Relaxed structures from a DFT study of Cl at the Σ5 (310)[001] symmetric tilt grain boundary in fcc Cu

They can include metastable forms and reference structures, such as a clean host or a free molecule. Learned potentials proposed many of the starting structures, and made any amorphous part.

A periodic cell (ClCu159), relaxed in r2SCAN with the first 24 atoms held:
160
Lattice="7.1513 5.6536 0 -7.1513 5.6536 0 0 0 23.2678" pbc="T T T"
Cu 0.894 0.896 0
Cu -4.469 4.713 0
Cu -0.894 4.713 0
Cu 2.682 4.714 0
Cu -2.682 6.549 0
Cu 0.894 6.549 0
Cu 4.47 6.549 0
Cu -0.894 10.367 0
Cu -2.681 3.13 1.147
Cu 0.894 3.131 1.147
Cu -2.682 8.784 1.147
Cu 0.894 8.784 1.147
Cu -0.894 1.404 1.563
Cu -4.469 7.059 1.563
Cu -0.894 7.058 1.563
Cu 2.682 7.058 1.563
Cu -0.894 1.404 21.704
Cu -4.469 7.059 21.704
Cu -0.894 7.058 21.704
Cu 2.682 7.058 21.704
Cu -2.681 3.13 22.12
Cu 0.894 3.131 22.12
Cu -2.682 8.784 22.12
Cu 0.894 8.784 22.12
Cu -6.255 5.358 2.093
Cu -2.679 5.356 2.095
Cu 0.892 5.356 2.095
Cu 4.467 5.358 2.09
Cu -4.466 3.697 2.696
Cu -0.893 3.694 2.701
Cu 2.68 3.698 2.698
Cu -0.893 9.357 2.687
Cu 0.895 1.954 3.284
Cu -2.68 7.61 3.281
Cu 0.895 7.61 3.28
Cu 4.468 7.608 3.284
Cu -4.465 5.933 3.816
Cu -0.893 5.931 3.825
Cu 2.68 5.933 3.816
Cu 6.258 5.936 3.817
Cu -2.681 4.237 4.385
Cu 0.893 4.237 4.385
Cu 4.469 4.245 4.369
Cu 0.9 9.899 4.371
Cu -0.891 8.205 4.941
Cu -0.894 2.54 4.962
Cu 2.686 2.542 4.957
Cu 2.681 8.195 4.959
Cu 0.905 0.844 5.524
Cu -2.681 6.494 5.52
Cu 0.895 6.494 5.517
Cu 4.462 6.498 5.525
Cu -4.465 4.806 6.077
Cu -0.893 4.795 6.085
Cu 2.68 4.809 6.072
Cu -0.89 10.48 6.057
Cu 0.905 3.103 6.65
Cu -2.676 8.778 6.623
Cu 0.89 8.776 6.628
Cu -2.691 3.102 6.652
Cu -0.89 1.419 7.22
Cu -4.46 7.062 7.226
Cu -0.891 7.066 7.187
Cu 2.676 7.064 7.229
Cu -6.242 5.385 7.778
Cu -2.686 5.36 7.784
Cu 0.904 5.361 7.78
Cu 4.459 5.388 7.777
Cu -4.477 3.706 8.345
Cu -0.889 3.652 8.332
Cu 2.692 3.708 8.339
Cu -0.891 9.404 8.291
Cu -2.688 7.658 8.833
Cu 0.898 7.657 8.847
Cu 0.924 1.952 8.926
Cu 4.446 7.607 8.929
Cu -0.883 5.822 9.426
Cu -4.41 5.963 9.546
Cu 2.625 5.966 9.549
Cu 6.263 5.974 9.478
Cu 4.473 4.36 10.034
Cu 0.895 10.008 10.042
Cu -2.685 4.225 10.087
Cu 0.907 4.222 10.088
Cu -0.891 2.501 10.489
Cu 2.721 2.528 10.486
Cu 2.644 8.183 10.492
Cl -0.935 7.812 10.62
Cu 0.974 0.98 11.604
Cu -4.502 4.71 11.646
Cu -0.887 4.698 11.648
Cu 2.729 4.705 11.646
Cu 4.394 6.639 11.618
Cu 6.261 4.973 11.663
Cu -2.82 6.449 11.899
Cu 1.049 6.446 11.892
Cu -0.89 2.467 12.793
Cu 2.694 2.52 12.805
Cu -0.882 8.249 12.809
Cu 2.679 8.179 12.808
Cu -2.676 4.22 13.22
Cu 0.901 4.22 13.217
Cu 4.495 4.275 13.232
Cu 0.882 9.932 13.228
Cu -4.476 5.935 13.772
Cu -0.889 5.939 13.753
Cu 2.7 5.935 13.769
Cu 6.261 5.941 13.834
Cu 0.9 1.951 14.368
Cu -2.669 7.605 14.357
Cu 0.893 7.606 14.358
Cu 4.473 7.605 14.369
Cu -0.889 3.679 14.939
Cu 2.691 3.689 14.948
Cu -4.47 3.69 14.951
Cu -0.889 9.338 14.957
Cu -6.244 5.37 15.505
Cu -2.675 5.363 15.483
Cu 0.897 5.363 15.482
Cu 4.465 5.37 15.505
Cu -4.46 7.06 16.049
Cu -0.89 7.052 16.047
Cu 2.681 7.059 16.048
Cu -0.89 1.409 16.067
Cu -2.68 3.105 16.626
Cu 0.9 3.105 16.626
Cu -2.678 8.755 16.628
Cu 0.898 8.755 16.629
Cu -4.465 4.804 17.197
Cu -0.89 4.8 17.186
Cu 2.683 4.802 17.195
Cu -0.891 10.455 17.193
Cu -2.677 6.49 17.741
Cu 0.896 6.489 17.74
Cu 0.9 0.841 17.751
Cu 4.47 6.495 17.751
Cu -0.892 2.541 18.313
Cu 2.685 2.538 18.312
Cu -0.891 8.19 18.307
Cu 2.683 8.193 18.311
Cu -2.679 4.237 18.889
Cu 0.895 4.238 18.89
Cu 4.471 4.238 18.89
Cu 0.896 9.893 18.891
Cu -0.892 5.928 19.447
Cu 2.68 5.93 19.449
Cu 6.259 5.931 19.448
Cu -4.466 5.93 19.451
Cu 0.896 1.955 19.987
Cu -2.679 7.607 19.982
Cu 0.894 7.608 19.983
Cu 4.47 7.608 19.987
Cu -4.469 3.697 20.571
Cu -0.894 3.695 20.571
Cu 2.682 3.696 20.57
Cu -0.894 9.348 20.568
Cu -6.256 5.358 21.173
Cu -2.679 5.357 21.174
Cu 0.894 5.357 21.173
Cu 4.471 5.356 21.172

A periodic cell (ClCu159), relaxed in r2SCAN with the first 24 atoms held:
160
Lattice="7.1513 5.6536 0 -7.1513 5.6536 0 0 0 23.2678" pbc="T T T"
Cu 0.894 0.896 0
Cu -4.469 4.713 0
Cu -0.894 4.713 0
Cu 2.682 4.714 0
Cu -2.682 6.549 0
Cu 0.894 6.549 0
Cu 4.47 6.549 0
Cu -0.894 10.367 0
Cu -2.681 3.13 1.147
Cu 0.894 3.131 1.147
Cu -2.682 8.784 1.147
Cu 0.894 8.784 1.147
Cu -0.894 1.404 1.563
Cu -4.469 7.059 1.563
Cu -0.894 7.058 1.563
Cu 2.682 7.058 1.563
Cu -0.894 1.404 21.704
Cu -4.469 7.059 21.704
Cu -0.894 7.058 21.704
Cu 2.682 7.058 21.704
Cu -2.681 3.13 22.12
Cu 0.894 3.131 22.12
Cu -2.682 8.784 22.12
Cu 0.894 8.784 22.12
Cu -6.255 5.357 2.092
Cu -2.683 5.356 2.093
Cu 0.892 5.357 2.091
Cu 4.47 5.358 2.092
Cu -4.468 3.696 2.697
Cu -0.895 3.696 2.699
Cu 2.68 3.699 2.692
Cu -0.892 9.35 2.694
Cu 0.894 1.954 3.281
Cu -2.681 7.608 3.282
Cu 0.895 7.608 3.28
Cu 4.469 7.607 3.28
Cu -4.468 5.932 3.818
Cu -0.893 5.932 3.818
Cu 2.68 5.932 3.814
Cu 6.26 5.931 3.817
Cu -2.682 4.24 4.38
Cu 0.892 4.239 4.373
Cu 4.471 4.239 4.365
Cu 0.899 9.893 4.373
Cu -0.896 2.539 4.957
Cu 2.682 2.542 4.953
Cu -0.888 8.195 4.954
Cu 2.686 8.193 4.956
Cu 0.895 0.842 5.521
Cu -2.68 6.494 5.523
Cu 0.898 6.495 5.52
Cu 4.47 6.493 5.516
Cu -4.466 4.808 6.076
Cu -0.894 4.807 6.074
Cu 2.684 4.804 6.063
Cu -0.891 10.458 6.064
Cu -2.681 3.107 6.642
Cu 0.89 3.108 6.632
Cu -2.679 8.77 6.618
Cu 0.901 8.76 6.636
Cu -0.897 1.404 7.218
Cu -4.476 7.067 7.213
Cu -0.882 7.066 7.212
Cu 2.69 7.057 7.219
Cu -6.271 5.362 7.764
Cu -2.68 5.373 7.788
Cu 0.911 5.364 7.762
Cu 4.473 5.366 7.765
Cu -4.469 3.681 8.318
Cu -0.888 3.683 8.316
Cu 2.68 3.702 8.314
Cu -0.886 9.353 8.317
Cu -2.68 7.637 8.831
Cu 0.879 1.955 8.892
Cu 0.913 7.609 8.898
Cu 4.475 7.583 8.905
Cu -4.515 5.918 9.458
Cu -0.845 5.92 9.46
Cu 2.676 5.947 9.517
Cu 6.271 5.946 9.516
Cu -2.679 4.202 10.006
Cu 4.472 4.298 10.017
Cu 0.891 4.263 10.066
Cu 0.904 9.913 10.07
Cu 2.606 2.548 10.446
Cu -0.82 8.196 10.45
Cu -0.894 2.514 10.479
Cu 2.692 8.169 10.484
Cu 0.865 0.918 11.627
Cu -4.444 4.737 11.633
Cu -0.91 4.736 11.633
Cu 2.705 4.766 11.632
Cu 0.924 6.574 11.641
Cu 4.473 6.596 11.64
Cl -2.691 7.104 11.632
Cu -0.911 10.418 11.631
Cu -0.894 2.515 12.785
Cu 2.619 2.546 12.818
Cu -0.821 8.202 12.82
Cu 2.689 8.169 12.788
Cu 0.891 4.26 13.196
Cu 0.906 9.913 13.196
Cu -2.675 4.199 13.258
Cu 4.475 4.3 13.251
Cu 6.272 5.946 13.749
Cu -4.512 5.918 13.809
Cu -0.843 5.918 13.808
Cu 2.675 5.947 13.751
Cu 0.884 1.954 14.367
Cu -2.676 7.64 14.438
Cu 0.912 7.609 14.37
Cu 4.474 7.581 14.358
Cu -4.469 3.682 14.949
Cu -0.886 3.682 14.948
Cu 2.682 3.701 14.952
Cu -0.885 9.355 14.954
Cu -6.268 5.363 15.503
Cu -2.679 5.372 15.477
Cu 0.914 5.364 15.502
Cu 4.472 5.367 15.503
Cu -0.896 1.406 16.046
Cu 2.69 7.058 16.047
Cu -4.474 7.065 16.054
Cu -0.882 7.066 16.054
Cu -2.677 3.108 16.623
Cu 0.892 3.106 16.631
Cu 0.903 8.76 16.633
Cu -2.679 8.772 16.651
Cu -4.466 4.808 17.192
Cu -0.892 4.807 17.192
Cu 2.685 4.805 17.203
Cu -0.891 10.459 17.205
Cu 0.895 0.842 17.747
Cu -2.679 6.493 17.741
Cu 0.899 6.495 17.745
Cu 4.473 6.494 17.75
Cu -0.894 2.54 18.311
Cu 2.682 2.541 18.313
Cu -0.89 8.194 18.314
Cu 2.688 8.195 18.31
Cu -2.679 4.241 18.887
Cu 0.893 4.238 18.893
Cu 4.473 4.241 18.902
Cu 0.898 9.894 18.894
Cu -4.468 5.931 19.449
Cu -0.892 5.932 19.448
Cu 2.683 5.932 19.451
Cu 6.261 5.932 19.452
Cu 0.895 1.955 19.986
Cu -2.68 7.607 19.984
Cu 0.896 7.609 19.985
Cu 4.471 7.609 19.986
Cu -4.467 3.696 20.57
Cu -0.895 3.697 20.571
Cu 2.681 3.696 20.574
Cu -0.892 9.351 20.574
Cu -6.255 5.357 21.176
Cu -2.679 5.357 21.173
Cu 0.894 5.358 21.174
Cu 4.471 5.358 21.175

A periodic cell (ClCu160), relaxed in r2SCAN with the first 24 atoms held:
161
Lattice="7.1513 5.6536 0 -7.1513 5.6536 0 0 0 23.2678" pbc="T T T"
Cu 0.894 0.896 0
Cu -4.469 4.713 0
Cu -0.894 4.713 0
Cu 2.682 4.714 0
Cu -2.682 6.549 0
Cu 0.894 6.549 0
Cu 4.47 6.549 0
Cu -0.894 10.367 0
Cu -2.681 3.13 1.147
Cu 0.894 3.131 1.147
Cu -2.682 8.784 1.147
Cu 0.894 8.784 1.147
Cu -0.894 1.404 1.563
Cu -4.469 7.059 1.563
Cu -0.894 7.058 1.563
Cu 2.682 7.058 1.563
Cu -0.894 1.404 21.704
Cu -4.469 7.059 21.704
Cu -0.894 7.058 21.704
Cu 2.682 7.058 21.704
Cu -2.681 3.13 22.12
Cu 0.894 3.131 22.12
Cu -2.682 8.784 22.12
Cu 0.894 8.784 22.12
Cu -6.263 5.362 2.087
Cu -2.691 5.362 2.088
Cu 0.891 5.363 2.085
Cu 4.469 5.362 2.09
Cu -4.476 3.708 2.692
Cu -0.899 3.711 2.682
Cu 2.681 3.709 2.683
Cu -0.896 9.362 2.686
Cu 0.884 1.969 3.278
Cu -2.687 7.623 3.265
Cu 0.892 7.619 3.278
Cu 4.463 7.62 3.277
Cu -4.488 5.949 3.806
Cu -0.898 5.949 3.801
Cu 2.678 5.946 3.809
Cu 6.248 5.946 3.816
Cu -2.693 4.26 4.366
Cu 0.896 4.263 4.352
Cu 4.464 4.255 4.369
Cu 0.879 9.913 4.368
Cu -0.911 2.568 4.939
Cu 2.676 2.565 4.938
Cu -0.901 8.219 4.938
Cu 2.673 8.215 4.95
Cu 0.869 0.868 5.518
Cu -2.697 6.531 5.475
Cu 0.893 6.516 5.513
Cu 4.456 6.517 5.511
Cu -4.498 4.836 6.047
Cu -0.894 4.844 6.033
Cu 2.688 4.831 6.067
Cu -0.916 10.484 6.075
Cu -2.706 3.146 6.629
Cu 0.882 3.16 6.585
Cu -2.689 8.786 6.638
Cu 0.876 8.797 6.616
Cu -0.944 1.456 7.207
Cu -4.47 7.097 7.189
Cu -0.91 7.099 7.184
Cu 2.675 7.089 7.216
Cu -2.699 5.444 7.666
Cu -6.301 5.409 7.774
Cu 0.906 5.387 7.76
Cu 4.447 5.412 7.79
Cu 2.705 3.728 8.329
Cu -4.516 3.755 8.304
Cu -0.923 3.766 8.278
Cu -0.92 9.361 8.335
Cu 0.919 2.068 8.732
Cu 0.868 7.635 8.822
Cu -2.684 7.604 8.926
Cu 4.407 7.724 8.91
Cu 6.156 5.914 9.471
Cu -4.562 6.011 9.508
Cu -0.852 5.996 9.473
Cu 2.716 5.955 9.548
Cu -2.706 4.523 9.835
Cu 0.888 4.366 10.024
Cu 4.469 4.239 10.113
Cu 0.875 9.953 10.059
Cu 2.697 2.546 10.481
Cu -0.839 8.165 10.486
Cu 2.483 8.156 10.451
Cl -0.21 2.063 10.755
Cu -2.526 2.835 11.377
Cu -4.328 4.649 11.63
Cu -0.99 4.86 11.644
Cu -2.744 6.668 11.568
Cu 2.619 4.664 11.671
Cu 0.879 6.516 11.69
Cu -0.867 10.296 11.682
Cu 4.397 6.234 12.012
Cu -6.039 6.305 12.043
Cu 2.702 2.461 12.831
Cu 2.693 8.048 12.804
Cu -0.882 8.057 12.803
Cu -0.804 2.477 12.956
Cu 0.952 9.769 13.225
Cu 4.483 4.111 13.26
Cu 0.879 4.235 13.27
Cu -2.633 4.197 13.37
Cu 2.676 5.841 13.828
Cu 6.297 5.828 13.817
Cu -4.405 5.855 13.814
Cu -0.878 5.878 13.837
Cu 0.96 1.881 14.444
Cu -2.659 7.529 14.405
Cu 0.915 7.528 14.385
Cu 4.492 7.514 14.382
Cu -4.452 3.603 14.979
Cu -0.854 3.636 15.037
Cu 2.694 3.618 14.988
Cu -0.865 9.25 14.962
Cu -6.228 5.288 15.508
Cu 0.913 5.313 15.549
Cu 4.491 5.29 15.513
Cu -2.666 5.312 15.562
Cu -0.871 1.34 16.07
Cu -4.438 6.996 16.102
Cu -0.872 7 16.094
Cu 2.705 6.998 16.077
Cu -2.667 3.043 16.65
Cu 0.911 8.7 16.65
Cu 0.92 3.053 16.679
Cu -2.661 8.704 16.651
Cu -4.459 4.748 17.222
Cu -0.879 4.758 17.243
Cu 2.7 4.756 17.224
Cu -0.875 10.405 17.201
Cu 0.907 0.791 17.76
Cu 4.488 6.446 17.759
Cu -2.664 6.454 17.787
Cu 0.913 6.454 17.778
Cu -0.883 2.498 18.326
Cu 2.697 2.503 18.34
Cu -0.88 8.159 18.333
Cu 2.695 8.153 18.329
Cu -2.676 4.204 18.907
Cu 0.907 4.211 18.918
Cu 4.484 4.207 18.904
Cu 0.902 9.859 18.905
Cu -4.465 5.904 19.464
Cu -0.882 5.908 19.473
Cu 2.697 5.905 19.466
Cu 6.268 5.902 19.459
Cu 0.898 1.933 19.993
Cu -2.674 7.59 20.003
Cu 0.903 7.589 19.999
Cu 4.478 7.585 19.993
Cu -4.467 3.681 20.578
Cu -0.891 3.681 20.577
Cu 2.688 3.685 20.581
Cu -0.889 9.336 20.58
Cu -6.254 5.349 21.182
Cu -2.678 5.348 21.18
Cu 0.901 5.349 21.186
Cu 4.478 5.349 21.183

A periodic cell (Cu160), relaxed in r2SCAN with the first 24 atoms held:
160
Lattice="7.1513 5.6536 0 -7.1513 5.6536 0 0 0 23.2678" pbc="T T T"
Cu 0.894 0.896 0
Cu -4.469 4.713 0
Cu -0.894 4.713 0
Cu 2.682 4.714 0
Cu -2.682 6.549 0
Cu 0.894 6.549 0
Cu 4.47 6.549 0
Cu -0.894 10.367 0
Cu -2.681 3.13 1.147
Cu 0.894 3.131 1.147
Cu -2.682 8.784 1.147
Cu 0.894 8.784 1.147
Cu -0.894 1.404 1.563
Cu -4.469 7.059 1.563
Cu -0.894 7.058 1.563
Cu 2.682 7.058 1.563
Cu -0.894 1.404 21.704
Cu -4.469 7.059 21.704
Cu -0.894 7.058 21.704
Cu 2.682 7.058 21.704
Cu -2.681 3.13 22.12
Cu 0.894 3.131 22.12
Cu -2.682 8.784 22.12
Cu 0.894 8.784 22.12
Cu -6.266 5.365 2.096
Cu -2.684 5.364 2.102
Cu 0.891 5.363 2.106
Cu 4.459 5.364 2.102
Cu -4.474 3.713 2.704
Cu -0.899 3.708 2.711
Cu 2.673 3.707 2.709
Cu -0.902 9.365 2.699
Cu 0.88 1.974 3.293
Cu -2.693 7.631 3.282
Cu 0.89 7.629 3.294
Cu 4.459 7.629 3.296
Cu -4.488 5.96 3.821
Cu -0.896 5.956 3.831
Cu 2.672 5.953 3.84
Cu 6.237 5.954 3.829
Cu -2.692 4.274 4.398
Cu 0.886 4.264 4.409
Cu 4.45 4.264 4.397
Cu 0.875 9.93 4.381
Cu -0.912 2.571 4.984
Cu 2.659 2.574 4.985
Cu -0.908 8.237 4.962
Cu 2.671 8.236 4.978
Cu 0.857 0.882 5.545
Cu 0.889 6.537 5.547
Cu -2.701 6.552 5.506
Cu 4.45 6.532 5.554
Cu -0.896 4.844 6.098
Cu 2.674 4.841 6.118
Cu -4.504 4.872 6.077
Cu -0.931 10.511 6.1
Cu 0.865 8.839 6.638
Cu 0.862 3.141 6.696
Cu -2.701 3.166 6.668
Cu -2.702 8.807 6.683
Cu -0.912 7.122 7.21
Cu 2.672 7.115 7.249
Cu -0.944 1.47 7.288
Cu -4.508 7.123 7.253
Cu -2.698 5.47 7.699
Cu 0.89 5.398 7.807
Cu -6.336 5.464 7.817
Cu 4.455 5.443 7.861
Cu -4.517 3.793 8.312
Cu -0.922 3.733 8.408
Cu 2.676 3.727 8.375
Cu -0.929 9.424 8.363
Cu 0.854 7.678 8.829
Cu 4.42 7.735 8.95
Cu 0.8 2.035 8.998
Cu -2.678 7.622 8.96
Cu -4.576 6.04 9.52
Cu -0.823 6.01 9.511
Cu 2.661 5.974 9.562
Cu 6.17 6.147 9.712
Cu -2.716 4.577 9.872
Cu 0.857 10.006 10.04
Cu 0.867 4.266 10.085
Cu 4.48 4.269 10.113
Cu 2.482 8.204 10.437
Cu 2.66 2.547 10.5
Cu -0.842 8.197 10.489
Cu -2.436 2.799 11.273
Cu -4.367 4.687 11.612
Cu -0.938 4.744 11.599
Cu -6.119 6.46 11.639
Cu -2.682 6.651 11.639
Cu 2.639 4.694 11.651
Cu 0.869 6.535 11.668
Cu -0.835 10.345 11.672
Cu 4.472 6.253 11.918
Cu -0.615 2.403 12.626
Cu 2.647 2.469 12.8
Cu -0.855 8.118 12.792
Cu 2.722 8.082 12.759
Cu 4.483 4.132 13.217
Cu 0.888 4.237 13.209
Cu 0.967 9.826 13.192
Cu -2.625 4.208 13.271
Cu -4.437 5.887 13.741
Cu -0.871 5.906 13.751
Cu 2.702 5.878 13.774
Cu 6.336 5.881 13.756
Cu -2.667 7.549 14.341
Cu 0.934 7.556 14.345
Cu 4.572 7.551 14.267
Cu 0.936 1.9 14.396
Cu -4.428 3.628 14.923
Cu -0.846 3.623 14.903
Cu 2.698 3.646 14.946
Cu -0.857 9.294 14.93
Cu -6.215 5.31 15.477
Cu -2.649 5.325 15.485
Cu 0.915 5.331 15.484
Cu 4.509 5.328 15.46
Cu -0.864 1.358 16.041
Cu -4.435 7.015 16.048
Cu -0.872 7.026 16.034
Cu 2.732 7.022 16.018
Cu -2.643 3.057 16.588
Cu 0.915 3.072 16.627
Cu -2.657 8.726 16.609
Cu 0.926 8.714 16.611
Cu -4.44 4.762 17.179
Cu -0.874 4.769 17.175
Cu 2.707 4.779 17.18
Cu -0.869 10.421 17.178
Cu 0.919 0.806 17.735
Cu -2.658 6.465 17.739
Cu 0.918 6.465 17.731
Cu 4.494 6.46 17.733
Cu -0.878 2.512 18.301
Cu 2.7 2.517 18.303
Cu -0.876 8.167 18.299
Cu 2.708 8.162 18.292
Cu -2.665 4.213 18.873
Cu 0.907 4.22 18.881
Cu 4.486 4.217 18.879
Cu 0.912 9.867 18.876
Cu -4.455 5.911 19.441
Cu -0.879 5.912 19.441
Cu 2.695 5.913 19.444
Cu 6.273 5.91 19.441
Cu 0.904 1.94 19.979
Cu -2.671 7.595 19.981
Cu 0.906 7.593 19.977
Cu 4.481 7.591 19.98
Cu -4.462 3.681 20.559
Cu -0.888 3.684 20.562
Cu 2.688 3.685 20.563
Cu -0.886 9.336 20.561
Cu 4.478 5.35 21.169
Cu -6.249 5.35 21.168
Cu -2.674 5.351 21.166
Cu 0.9 5.351 21.17

A periodic cell (ClCu159), relaxed in r2SCAN with the first 24 atoms held:
160
Lattice="7.1513 5.6536 0 -7.1513 5.6536 0 0 0 23.2678" pbc="T T T"
Cu 0.894 0.896 0
Cu -4.469 4.713 0
Cu -0.894 4.713 0
Cu 2.682 4.714 0
Cu -2.682 6.549 0
Cu 0.894 6.549 0
Cu 4.47 6.549 0
Cu -0.894 10.367 0
Cu -2.681 3.13 1.147
Cu 0.894 3.131 1.147
Cu -2.682 8.784 1.147
Cu 0.894 8.784 1.147
Cu -0.894 1.404 1.563
Cu -4.469 7.059 1.563
Cu -0.894 7.058 1.563
Cu 2.682 7.058 1.563
Cu -0.894 1.404 21.704
Cu -4.469 7.059 21.704
Cu -0.894 7.058 21.704
Cu 2.682 7.058 21.704
Cu -2.681 3.13 22.12
Cu 0.894 3.131 22.12
Cu -2.682 8.784 22.12
Cu 0.894 8.784 22.12
Cu -6.257 5.358 2.093
Cu -2.68 5.355 2.093
Cu 0.893 5.357 2.094
Cu 4.469 5.357 2.093
Cu -4.47 3.696 2.697
Cu -0.893 3.694 2.698
Cu 2.682 3.696 2.7
Cu -0.893 9.349 2.697
Cu 0.895 1.954 3.281
Cu -2.68 7.607 3.283
Cu 0.893 7.606 3.284
Cu 4.469 7.608 3.279
Cu -4.465 5.931 3.815
Cu -0.894 5.928 3.821
Cu 2.68 5.931 3.818
Cu 6.259 5.932 3.814
Cu -2.68 4.235 4.379
Cu 0.893 4.236 4.38
Cu 4.471 4.241 4.376
Cu 0.896 9.895 4.375
Cu -0.892 2.538 4.961
Cu 2.684 2.538 4.957
Cu -0.892 8.194 4.958
Cu 2.683 8.192 4.955
Cu 0.899 0.842 5.517
Cu -2.682 6.489 5.526
Cu 0.893 6.488 5.527
Cu 4.469 6.495 5.516
Cu -4.466 4.806 6.071
Cu -0.893 4.796 6.078
Cu 2.682 4.806 6.071
Cu -0.892 10.464 6.067
Cu -2.686 3.101 6.648
Cu 0.901 3.101 6.649
Cu -2.683 8.759 6.631
Cu 0.897 8.76 6.628
Cu -0.891 1.422 7.214
Cu -0.893 7.046 7.209
Cu -4.467 7.059 7.224
Cu 2.684 7.062 7.219
Cu -6.254 5.381 7.765
Cu -2.685 5.359 7.787
Cu 0.902 5.359 7.786
Cu 4.469 5.38 7.763
Cu -4.465 3.696 8.313
Cu -0.89 3.689 8.326
Cu 2.682 3.692 8.313
Cu -0.892 9.327 8.296
Cu 0.907 1.962 8.938
Cu -2.67 7.591 8.889
Cu 0.889 7.593 8.882
Cu 4.46 7.617 8.938
Cu 6.256 5.98 9.438
Cu -0.888 5.901 9.493
Cu -4.475 5.96 9.526
Cu 2.691 5.961 9.523
Cu 4.454 4.233 9.96
Cu 0.912 9.89 9.966
Cu -2.699 4.254 10.075
Cu 0.919 4.252 10.072
Cu -0.89 2.557 10.481
Cu 2.745 2.553 10.475
Cu -0.888 8.069 10.459
Cu 2.622 8.208 10.473
Cu 1.025 1.19 11.648
Cu -4.51 4.789 11.634
Cu -0.889 4.786 11.632
Cu 2.729 4.787 11.629
Cu -2.696 6.58 11.624
Cu 0.916 6.578 11.638
Cu 4.343 6.838 11.629
Cl -0.896 10.429 11.628
Cu -0.891 2.561 12.789
Cu 2.756 2.557 12.793
Cu -0.89 8.064 12.806
Cu 2.623 8.213 12.791
Cu -2.699 4.258 13.192
Cu 0.922 4.252 13.189
Cu 4.461 4.24 13.3
Cu 0.915 9.894 13.306
Cu -4.469 5.962 13.743
Cu 2.692 5.961 13.737
Cu -0.889 5.898 13.773
Cu 6.265 5.985 13.823
Cu 0.913 1.965 14.326
Cu 4.462 7.621 14.329
Cu -2.667 7.595 14.384
Cu 0.892 7.594 14.377
Cu -0.89 3.69 14.943
Cu -4.463 3.697 14.954
Cu 2.686 3.696 14.953
Cu -0.891 9.33 14.969
Cu -6.253 5.384 15.503
Cu -2.683 5.361 15.481
Cu 0.905 5.361 15.478
Cu 4.474 5.383 15.499
Cu -4.465 7.062 16.046
Cu 2.686 7.061 16.042
Cu -0.892 1.425 16.051
Cu -0.888 7.049 16.056
Cu -2.683 3.104 16.619
Cu 0.903 3.102 16.617
Cu -2.679 8.762 16.637
Cu 0.9 8.762 16.636
Cu -4.465 4.807 17.196
Cu -0.891 4.8 17.189
Cu 2.683 4.808 17.197
Cu -0.891 10.464 17.199
Cu 0.899 0.843 17.749
Cu -2.678 6.492 17.74
Cu 0.898 6.492 17.741
Cu 4.471 6.496 17.747
Cu -0.891 2.54 18.305
Cu 2.683 2.54 18.313
Cu -0.89 8.196 18.309
Cu 2.684 8.192 18.308
Cu -2.678 4.239 18.887
Cu 0.895 4.239 18.887
Cu 4.47 4.241 18.891
Cu 0.897 9.894 18.892
Cu -0.892 5.93 19.445
Cu -4.466 5.933 19.451
Cu 2.681 5.932 19.451
Cu 6.259 5.932 19.451
Cu 0.894 1.956 19.985
Cu -2.678 7.607 19.983
Cu 0.895 7.608 19.984
Cu 4.471 7.609 19.985
Cu -4.469 3.697 20.569
Cu -0.893 3.696 20.568
Cu 2.682 3.697 20.57
Cu -0.893 9.35 20.571
Cu -6.256 5.359 21.172
Cu -2.678 5.356 21.174
Cu 0.894 5.358 21.173
Cu 4.469 5.358 21.173
